Relaxed surfaces of PbPt2Sn2 (P63/mmc)

Miller indices refer to the conventional cell with roughly a = 4.4 Å, c = 13.0 Å. A slab's termination, or an adsorbate's site, needn't be the most stable one. Unless it was free, the lattice is the bulk crystal's, which may come from another functional.

A (10-10) slab (4 Pb, 8 Pt and 8 Sn atoms), relaxed in RPBE:
20
Lattice="4.5587 0 0 0 13.2932 0 0 0 22.3159" pbc="T T F"
Pb 0 3.323 7.423
Sn 2.279 7.498 8.456
Sn 2.279 12.442 8.456
Pt 2.279 1.891 8.772
Pt 2.279 4.755 8.772
Pt 0 8.417 9.777
Pt 0 11.523 9.777
Sn 0 0.99 9.904
Sn 0 5.657 9.904
Pb 2.279 9.97 10.895
Pb 2.279 3.323 11.421
Sn 0 7.636 12.412
Sn 0 12.304 12.412
Pt 0 1.77 12.539
Pt 0 4.877 12.539
Pt 2.279 8.538 13.544
Pt 2.279 11.402 13.544
Sn 2.279 0.851 13.86
Sn 2.279 5.795 13.86
Pb 0 9.97 14.893

A (10-10) slab with C added as an adsorbate (1 C, 8 Pb, 16 Pt and 16 Sn atoms), relaxed in RPBE with the first 22 atoms held:
41
Lattice="9.1174 0 0 0 13.2932 0 0 0 22.3159" pbc="T T F"
Pb 0 3.323 6.173
Pb 4.559 3.323 6.173
Sn 2.279 7.498 7.206
Sn 6.838 7.498 7.206
Sn 2.279 12.442 7.206
Sn 6.838 12.442 7.206
Pt 2.279 1.891 7.522
Pt 6.838 1.891 7.522
Pt 2.279 4.755 7.522
Pt 6.838 4.755 7.522
Pt 0 8.417 8.527
Pt 4.559 8.417 8.527
Pt 0 11.523 8.527
Pt 4.559 11.523 8.527
Sn 0 0.99 8.654
Sn 4.559 0.99 8.654
Sn 0 5.657 8.654
Sn 4.559 5.657 8.654
Pb 2.279 9.97 9.645
Pb 6.838 9.97 9.645
Pb 2.279 3.323 10.171
Pb 6.838 3.323 10.171
Sn 0.013 7.613 11.166
Sn 4.544 7.614 11.166
Sn 0.014 12.327 11.166
Sn 4.544 12.326 11.166
Pt 4.568 1.782 11.295
Pt 9.108 1.782 11.295
Pt 4.568 4.864 11.295
Pt 9.108 4.864 11.295
Pt 6.837 8.513 12.249
Pt 6.837 11.427 12.249
Pt 2.278 8.465 12.361
Pt 2.278 11.475 12.361
Sn 6.838 0.87 12.611
Sn 2.279 0.968 12.648
Sn 2.279 5.679 12.648
Sn 6.838 5.776 12.611
C 2.27 9.97 13.613
Pb 4.8 9.97 13.877
Pb 8.866 9.97 13.881

A (10-10) slab with C added as an adsorbate (1 C, 8 Pb, 16 Pt and 16 Sn atoms), relaxed in RPBE with the first 22 atoms held:
41
Lattice="9.1174 0 0 0 13.2932 0 0 0 22.3159" pbc="T T F"
Pb 0 3.323 6.173
Pb 4.559 3.323 6.173
Sn 2.279 7.498 7.206
Sn 6.838 7.498 7.206
Sn 2.279 12.442 7.206
Sn 6.838 12.442 7.206
Pt 2.279 1.891 7.522
Pt 6.838 1.891 7.522
Pt 2.279 4.755 7.522
Pt 6.838 4.755 7.522
Pt 0 8.417 8.527
Pt 4.559 8.417 8.527
Pt 0 11.523 8.527
Pt 4.559 11.523 8.527
Sn 0 0.99 8.654
Sn 4.559 0.99 8.654
Sn 0 5.657 8.654
Sn 4.559 5.657 8.654
Pb 2.279 9.97 9.645
Pb 6.838 9.97 9.645
Pb 2.279 3.323 10.171
Pb 6.838 3.323 10.171
Sn 4.574 7.646 11.146
Sn 4.491 12.289 11.139
Sn 0.045 7.463 11.191
Sn 9.05 12.266 11.189
Pt 4.493 1.758 11.299
Pt 4.583 4.917 11.295
Pt 8.808 1.657 11.38
Pt 0.158 4.595 11.786
Pt 6.881 8.483 12.256
Pt 2.272 8.585 12.266
Pt 6.758 11.313 12.289
Pt 2.221 11.475 12.329
C 0.757 2.848 12.463
Sn 6.855 5.771 12.674
Sn 6.598 0.719 12.76
Sn 2.433 5.871 12.803
Sn 2.343 1.004 12.862
Pb 4.521 9.946 13.619
Pb 9.105 9.931 13.617

A (10-10) slab with CH3 added as an adsorbate (1 C, 3 H, 8 Pb, 16 Pt and 16 Sn atoms), relaxed in RPBE with the first 22 atoms held:
44
Lattice="9.1174 0 0 0 13.2932 0 0 0 22.3159" pbc="T T F"
Pb 0 3.323 6.173
Pb 4.559 3.323 6.173
Sn 2.279 7.498 7.206
Sn 6.838 7.498 7.206
Sn 2.279 12.442 7.206
Sn 6.838 12.442 7.206
Pt 2.279 1.891 7.522
Pt 6.838 1.891 7.522
Pt 2.279 4.755 7.522
Pt 6.838 4.755 7.522
Pt 0 8.417 8.527
Pt 4.559 8.417 8.527
Pt 0 11.523 8.527
Pt 4.559 11.523 8.527
Sn 0 0.99 8.654
Sn 4.559 0.99 8.654
Sn 0 5.657 8.654
Sn 4.559 5.657 8.654
Pb 2.279 9.97 9.645
Pb 6.838 9.97 9.645
Pb 2.279 3.323 10.171
Pb 6.838 3.323 10.171
Sn 0.002 7.604 11.162
Sn 4.557 7.604 11.162
Sn 4.585 12.336 11.161
Sn 9.093 12.337 11.161
Pt 4.565 1.801 11.293
Pt 9.11 1.801 11.291
Pt -0.001 4.845 11.285
Pt 4.559 4.845 11.285
Pt 2.28 11.398 12.23
Pt 2.279 8.525 12.269
Pt 6.838 8.535 12.265
Pt 6.839 11.402 12.296
Sn 2.278 0.837 12.574
Sn 6.838 0.868 12.602
Sn 2.279 5.782 12.602
Sn 6.838 5.792 12.603
Pb 0.012 9.969 13.572
Pb 4.547 9.969 13.572
C 2.268 1.365 14.731
H 2.257 2.457 14.82
H 1.37 0.938 15.193
H 3.169 0.954 15.201

A (10-10) slab with CH3 added as an adsorbate (1 C, 3 H, 8 Pb, 16 Pt and 16 Sn atoms), relaxed in RPBE with the first 22 atoms held:
44
Lattice="9.1174 0 0 0 13.2932 0 0 0 22.3159" pbc="T T F"
Pb 0 3.323 6.173
Pb 4.559 3.323 6.173
Sn 2.279 7.498 7.206
Sn 6.838 7.498 7.206
Sn 2.279 12.442 7.206
Sn 6.838 12.442 7.206
Pt 2.279 1.891 7.522
Pt 6.838 1.891 7.522
Pt 2.279 4.755 7.522
Pt 6.838 4.755 7.522
Pt 0 8.417 8.527
Pt 4.559 8.417 8.527
Pt 0 11.523 8.527
Pt 4.559 11.523 8.527
Sn 0 0.99 8.654
Sn 4.559 0.99 8.654
Sn 0 5.657 8.654
Sn 4.559 5.657 8.654
Pb 2.279 9.97 9.645
Pb 6.838 9.97 9.645
Pb 2.279 3.323 10.171
Pb 6.838 3.323 10.171
Sn 0 7.571 11.151
Sn 4.559 7.628 11.158
Sn 4.559 12.31 11.16
Sn 0 12.37 11.151
Pt 0 1.816 11.293
Pt 4.559 1.77 11.281
Pt 0 4.831 11.294
Pt 4.559 4.875 11.28
Pt 2.275 8.526 12.29
Pt 6.842 8.526 12.29
Pt 2.274 11.413 12.291
Pt 6.843 11.413 12.291
Sn 2.284 0.854 12.614
Sn 6.833 0.854 12.614
Sn 2.285 5.792 12.614
Sn 6.833 5.792 12.614
Pb 0 9.967 13.511
Pb 4.559 9.968 13.593
C 0 9.899 15.844
H 0 8.843 16.133
H 0.907 10.407 16.189
H 8.211 10.407 16.189
